Relaxed structures from a DFT study of a free-standing (-111) film of 5 cation layers cut from monoclinic (P21/c) HfO2; with 4 HF taken up on each face per 44 Å² cell

They can include metastable forms, forms that only their symmetry keeps from distorting, and reference structures, such as a clean host or a free molecule. Many lattices were held, and may come from another functional. Learned potentials proposed many of the starting structures, and made any amorphous part.

A film (8 F, 8 H, 20 Hf and 40 O atoms), relaxed in r2SCAN+rVV10:
76
Lattice="6.6928 0 0 3.2212 6.5086 0 0 0 31.7" pbc="T T F"
H 4.216 0.807 7.023
H 1.043 1.342 7.071
H 4.401 2.374 7.109
F 3.673 3.839 7.168
O 4.823 1.497 7.318
H 1.716 2.707 7.519
O 1.768 1.731 7.574
F 5.337 5.77 8.081
F 8.258 4.304 8.307
O 0.059 0.078 9.022
O 5.496 3.433 9
Hf 3.691 4.567 9.05
Hf 5.396 1.484 9.527
F 3.291 2.442 9.49
Hf 1.996 0.749 9.632
O 3.966 0.009 9.674
Hf 6.99 4.473 9.942
O 7.341 2.242 10.254
O 5.055 5.367 10.529
O 2.31 4.572 10.705
O 5.137 1.828 11.49
O 2.354 1.09 11.814
O 6.837 4.199 12.027
Hf 7.085 2.001 12.368
O 3.412 6.496 12.538
Hf 5.341 5.606 12.649
Hf 8.83 4.919 12.725
O 4.047 4.03 12.893
Hf 3.847 2.003 13.06
O 7.319 6.325 13.357
O 1.882 2.927 13.555
O 5.782 2.153 13.944
O 5.149 6.001 14.627
O 9.06 5.198 14.977
O 3.619 1.787 15.189
Hf 7.098 6.106 15.498
O 6.888 4.084 15.652
Hf 2.129 3.205 15.759
Hf 5.596 2.518 15.941
O 0.837 1.639 16.048
Hf 3.848 6.126 16.203
O 4.106 3.936 16.511
O 5.358 0.525 16.723
O 5.797 6.23 17.074
O 1.942 3.57 17.756
O 5.843 2.796 18.145
O 3.626 5.907 18.344
Hf 3.878 3.72 18.64
O 3.677 1.694 18.808
Hf 5.587 0.804 18.976
Hf 2.384 0.118 19.052
O 7.533 5.736 19.162
Hf 7.332 3.722 19.332
O 0.887 1.524 19.673
O 5.371 4.633 19.886
O 2.587 3.895 20.21
O 5.413 1.151 20.995
O 2.67 0.356 21.172
O 7.076 3.481 21.446
Hf 0.734 1.25 21.758
O 3.758 5.714 22.027
Hf 5.728 4.974 22.068
F 4.433 3.281 22.21
Hf 2.327 4.239 22.173
Hf 4.033 1.156 22.651
O 2.227 2.29 22.7
O 7.665 5.645 22.679
F 6.158 1.418 23.393
F 5.607 6.462 23.619
O 5.955 3.992 24.127
H 6.006 3.016 24.182
O 2.9 4.226 24.382
F 4.05 1.884 24.533
H 3.322 3.349 24.592
H 6.68 4.381 24.63
H 3.508 4.916 24.677

A film (8 F, 8 H, 20 Hf and 40 O atoms), relaxed in r2SCAN+rVV10:
76
Lattice="6.6928 0 0 3.2212 6.5086 0 0 0 31.9" pbc="T T F"
H 5.653 1.228 6.999
H 2.147 0.952 7.183
H 4.598 2.373 7.302
F 3.625 3.708 7.405
O 4.869 1.443 7.516
H 2.307 2.483 7.545
O 1.812 1.66 7.75
F 5.298 5.724 8.289
F 8.273 4.314 8.564
O 5.468 3.417 9.25
O 0.039 0.056 9.251
Hf 3.658 4.543 9.297
F 3.291 2.409 9.73
Hf 5.381 1.46 9.768
Hf 1.976 0.728 9.856
O 7.165 6.497 9.915
Hf 6.981 4.451 10.161
O 7.33 2.22 10.475
O 5.033 5.354 10.755
O 2.308 4.543 10.948
O 5.13 1.809 11.727
O 2.341 1.077 12.045
O 6.827 4.182 12.251
Hf 7.076 1.986 12.599
O 3.4 6.479 12.767
Hf 5.33 5.59 12.874
Hf 8.818 4.903 12.962
O 4.038 4.014 13.129
Hf 3.835 1.988 13.292
O 7.307 6.309 13.586
O 1.869 2.912 13.789
O 5.774 2.133 14.176
O 5.138 5.991 14.854
O 9.048 5.185 15.207
O 3.607 1.773 15.42
Hf 7.086 6.093 15.727
O 6.877 4.071 15.879
Hf 2.118 3.192 15.99
Hf 5.584 2.505 16.171
O 0.826 1.627 16.283
Hf 3.837 6.114 16.43
O 4.095 3.924 16.738
O 5.346 0.512 16.951
O 5.785 6.215 17.302
O 1.931 3.563 17.984
O 5.832 2.787 18.373
O 3.615 5.896 18.572
Hf 3.867 3.711 18.869
O 3.666 1.684 19.032
Hf 5.576 0.795 19.202
Hf 2.372 0.108 19.279
O 7.522 5.727 19.39
Hf 7.321 3.713 19.56
O 0.876 1.515 19.899
O 5.359 4.624 20.114
O 2.576 3.885 20.438
O 5.403 1.143 21.221
O 2.659 0.349 21.398
O 7.065 3.473 21.673
Hf 0.724 1.243 21.985
Hf 5.717 4.966 22.294
O 3.747 5.706 22.253
F 4.423 3.273 22.436
Hf 2.317 4.232 22.4
Hf 4.022 1.148 22.876
O 2.217 2.282 22.927
O 7.654 5.638 22.906
F 6.147 1.411 23.618
F 5.595 6.455 23.843
H 5.994 3.01 24.409
O 5.943 3.985 24.353
O 2.892 4.22 24.607
F 4.04 1.877 24.759
H 3.314 3.343 24.817
H 6.667 4.376 24.856
H 3.5 4.91 24.901

A film (8 F, 8 H, 20 Hf and 40 O atoms), relaxed in r2SCAN+rVV10:
76
Lattice="6.6928 0 0 3.2212 6.5086 0 0 0 32.8" pbc="T T F"
O 0.133 0.219 6.983
H 3.367 5.792 7.258
H 0.962 0.542 7.376
H 5.826 0.866 7.805
H 4.853 2.165 7.981
O 5.172 1.381 8.442
F 3.825 4.52 8.358
F 2.036 0.714 8.851
F 8.308 4.2 9.521
O 5.544 3.519 10.063
F 3.222 6.505 10.186
Hf 3.639 4.351 10.31
Hf 5.313 1.562 10.614
O 3.391 2.386 10.59
Hf 2.115 0.849 10.796
O 7.232 6.443 10.791
Hf 7.023 4.45 11.097
O 7.294 2.177 11.358
O 5.043 5.411 11.572
O 2.29 4.545 11.925
O 5.13 1.832 12.633
O 2.343 1.098 13.004
O 6.795 4.183 13.176
Hf 7.058 1.986 13.508
O 3.392 6.482 13.68
Hf 5.315 5.607 13.779
Hf 8.797 4.913 13.915
O 4.036 4.028 14.041
Hf 3.839 2.007 14.207
O 7.299 6.318 14.506
O 1.857 2.928 14.715
O 5.775 2.13 15.097
O 5.13 5.992 15.763
O 9.041 5.195 16.133
O 3.603 1.782 16.338
Hf 7.076 6.102 16.645
O 6.87 4.079 16.8
Hf 2.111 3.196 16.908
Hf 5.579 2.512 17.09
O 0.821 1.633 17.204
Hf 3.831 6.121 17.348
O 4.088 3.931 17.657
O 5.339 0.519 17.87
O 5.777 6.224 18.218
O 1.924 3.568 18.904
O 5.824 2.792 19.291
O 3.608 5.902 19.489
Hf 3.859 3.715 19.787
O 3.658 1.689 19.95
Hf 5.569 0.799 20.119
Hf 2.365 0.113 20.197
O 7.514 5.732 20.307
Hf 7.313 3.718 20.478
O 0.868 1.52 20.817
O 5.352 4.629 21.031
O 2.569 3.89 21.356
O 5.395 1.148 22.138
O 2.651 0.353 22.316
O 7.057 3.477 22.592
Hf 0.716 1.247 22.902
Hf 5.709 4.97 23.212
O 3.739 5.711 23.17
Hf 2.309 4.236 23.318
F 4.415 3.278 23.353
Hf 4.015 1.153 23.792
O 2.209 2.286 23.844
O 7.646 5.642 23.822
F 6.14 1.415 24.536
F 5.589 6.458 24.764
H 5.989 3.013 25.326
O 5.936 3.988 25.271
O 2.886 4.225 25.525
F 4.034 1.883 25.672
H 3.308 3.347 25.733
H 6.661 4.379 25.773
H 3.496 4.914 25.817

A film (8 F, 8 H, 20 Hf and 40 O atoms), relaxed in r2SCAN+rVV10:
76
Lattice="6.6928 0 0 3.2212 6.5086 0 0 0 33.4" pbc="T T F"
O 3.317 2.26 7.002
H 3.308 3.218 7.137
H 4.202 1.956 7.294
H 2.426 1.455 7.819
H 1.319 0.197 7.991
F 3.888 4.91 8.16
F 5.36 1.187 8.29
O 1.877 0.838 8.465
F 8.358 4.199 9.222
O 5.557 3.516 9.733
Hf 3.665 4.336 10.039
F 3.307 6.488 10.11
Hf 5.338 1.542 10.239
O 3.39 2.342 10.186
O 7.239 6.422 10.494
Hf 2.131 0.832 10.578
Hf 7.045 4.415 10.8
O 7.313 2.203 11.065
O 5.097 5.355 11.309
O 2.32 4.482 11.647
O 5.125 1.85 12.319
O 2.352 1.088 12.69
O 6.82 4.173 12.896
Hf 7.045 1.979 13.205
O 3.405 6.465 13.355
Hf 5.329 5.585 13.492
Hf 8.808 4.9 13.629
O 4.054 4.023 13.794
Hf 3.858 1.995 13.905
O 7.304 6.313 14.207
O 1.87 2.905 14.416
O 5.784 2.098 14.803
O 5.135 6.018 15.468
O 9.045 5.196 15.832
O 3.613 1.778 16.047
Hf 7.079 6.103 16.349
O 6.87 4.075 16.463
Hf 2.117 3.191 16.602
Hf 5.582 2.521 16.797
O 0.829 1.637 16.936
Hf 3.84 6.117 17.05
O 4.085 3.933 17.351
O 5.346 0.515 17.567
O 5.785 6.201 17.931
O 1.915 3.613 18.596
O 5.829 2.806 18.983
O 3.615 5.907 19.192
Hf 3.841 3.715 19.494
O 3.645 1.688 19.606
Hf 5.583 0.811 19.77
Hf 2.369 0.126 19.907
O 7.515 5.754 20.044
Hf 7.346 3.732 20.194
O 0.878 1.538 20.503
O 5.346 4.623 20.709
O 2.573 3.861 21.08
O 5.379 1.229 21.752
O 2.602 0.356 22.09
O 7.078 3.509 22.334
Hf 0.654 1.296 22.599
Hf 5.568 4.879 22.821
O 3.681 5.798 22.906
O 4.308 3.369 23.212
Hf 2.36 4.169 23.16
F 7.613 5.732 23.289
Hf 4.034 1.375 23.359
O 2.142 2.196 23.666
F 6.034 1.514 24.176
O 5.82 4.873 24.934
F 2.337 4.524 25.109
F 3.812 0.801 25.238
H 6.381 5.512 25.408
H 5.271 4.257 25.58
H 3.495 3.757 26.106
H 4.389 2.494 26.262
O 4.38 3.453 26.398

A film (8 F, 8 H, 20 Hf and 40 O atoms), relaxed in r2SCAN+rVV10:
76
Lattice="6.6928 0 0 3.2212 6.5086 0 0 0 33.4" pbc="T T F"
O 3.487 2.379 6.984
H 3.532 3.338 7.305
H 4.324 1.929 7.398
H 2.755 1.909 7.491
F 3.807 4.612 8.062
F 5.257 1.304 8.238
F 2.05 0.975 8.478
H 0.082 0.098 8.777
F 8.329 4.161 9.238
O 0.123 0.022 9.748
O 5.553 3.531 9.76
Hf 3.657 4.373 10.061
Hf 5.329 1.56 10.298
O 3.397 2.392 10.293
O 7.212 6.44 10.426
Hf 2.101 0.855 10.493
Hf 7.032 4.455 10.804
O 7.304 2.201 11.086
O 5.059 5.41 11.311
O 2.301 4.594 11.635
O 5.138 1.803 12.335
O 2.354 1.098 12.693
O 6.814 4.188 12.888
Hf 7.064 1.986 13.215
O 3.408 6.485 13.412
Hf 5.328 5.609 13.491
Hf 8.807 4.916 13.637
O 4.046 4.026 13.736
Hf 3.852 2.005 13.909
O 7.306 6.32 14.22
O 1.871 2.924 14.423
O 5.78 2.142 14.803
O 5.142 5.983 15.48
O 9.05 5.191 15.842
O 3.612 1.777 16.046
Hf 7.081 6.099 16.359
O 6.88 4.075 16.503
Hf 2.12 3.189 16.617
Hf 5.586 2.516 16.801
O 0.83 1.628 16.917
Hf 3.845 6.112 17.06
O 4.09 3.925 17.366
O 5.35 0.514 17.575
O 5.786 6.217 17.94
O 1.924 3.582 18.613
O 5.835 2.792 18.997
O 3.62 5.894 19.2
Hf 3.848 3.701 19.508
O 3.654 1.676 19.635
Hf 5.589 0.799 19.784
Hf 2.376 0.113 19.92
O 7.52 5.737 20.044
Hf 7.352 3.717 20.208
O 0.885 1.522 20.519
O 5.353 4.611 20.722
O 2.579 3.855 21.094
O 5.387 1.203 21.768
O 2.61 0.338 22.105
O 7.084 3.491 22.347
Hf 0.66 1.277 22.614
Hf 5.575 4.862 22.837
O 3.69 5.781 22.928
O 4.315 3.35 23.222
Hf 2.368 4.151 23.174
F 7.619 5.713 23.305
Hf 4.041 1.357 23.374
O 2.149 2.179 23.68
F 6.041 1.5 24.192
O 5.83 4.85 24.95
F 2.343 4.505 25.124
F 3.818 0.783 25.252
H 6.391 5.489 25.423
H 5.277 4.237 25.597
H 3.5 3.744 26.122
H 4.392 2.48 26.281
O 4.384 3.439 26.416

A film (8 F, 8 H, 20 Hf and 40 O atoms), relaxed in r2SCAN+rVV10:
76
Lattice="6.6928 0 0 3.2212 6.5086 0 0 0 33.4" pbc="T T F"
O 3.479 2.389 6.977
H 3.526 3.348 7.297
H 4.315 1.938 7.39
H 2.746 1.92 7.483
F 3.801 4.62 8.054
F 5.247 1.31 8.23
F 2.04 0.987 8.469
H 0.074 0.104 8.769
F 8.322 4.165 9.23
O 0.115 0.028 9.74
O 5.546 3.536 9.752
Hf 3.649 4.379 10.054
Hf 5.322 1.565 10.29
O 3.39 2.398 10.288
O 7.203 6.445 10.414
Hf 2.093 0.861 10.483
Hf 7.024 4.461 10.795
O 7.297 2.207 11.078
O 5.051 5.416 11.302
O 2.293 4.604 11.626
O 5.132 1.804 12.326
O 2.347 1.102 12.684
O 6.807 4.195 12.878
Hf 7.058 1.991 13.206
O 3.402 6.492 13.41
Hf 5.322 5.614 13.482
Hf 8.801 4.921 13.629
O 4.038 4.031 13.721
Hf 3.843 2.012 13.899
O 7.3 6.326 14.213
O 1.863 2.931 14.412
O 5.771 2.156 14.791
O 5.138 5.977 15.472
O 9.045 5.192 15.835
O 3.606 1.784 16.036
Hf 7.075 6.104 16.35
O 6.875 4.082 16.51
Hf 2.114 3.193 16.612
Hf 5.581 2.519 16.787
O 0.819 1.63 16.89
Hf 3.841 6.117 17.049
O 4.089 3.928 17.363
O 5.343 0.52 17.564
O 5.779 6.244 17.927
O 1.924 3.555 18.609
O 5.832 2.781 18.987
O 3.616 5.894 19.185
Hf 3.851 3.7 19.5
O 3.657 1.68 19.678
Hf 5.587 0.79 19.771
Hf 2.374 0.098 19.917
O 7.514 5.728 19.989
Hf 7.33 3.72 20.194
O 0.888 1.517 20.521
O 5.348 4.609 20.715
O 2.564 3.908 21.073
O 5.402 1.107 21.774
O 2.644 0.295 22.098
O 7.091 3.504 22.321
Hf 0.671 1.25 22.604
Hf 5.602 4.85 22.916
O 3.714 5.774 22.985
O 4.305 3.313 23.112
Hf 2.374 4.146 23.11
Hf 4.046 1.332 23.346
O 2.149 2.175 23.647
O 7.58 5.683 23.659
F 6.066 1.545 24.169
H 7.621 5.607 24.63
F 5.655 4.725 24.93
F 2.447 4.402 25.17
F 3.894 1.092 25.345
H 4.948 3.793 25.917
H 3.379 3.775 26.01
H 4.169 2.365 26.103
O 4.216 3.324 26.423
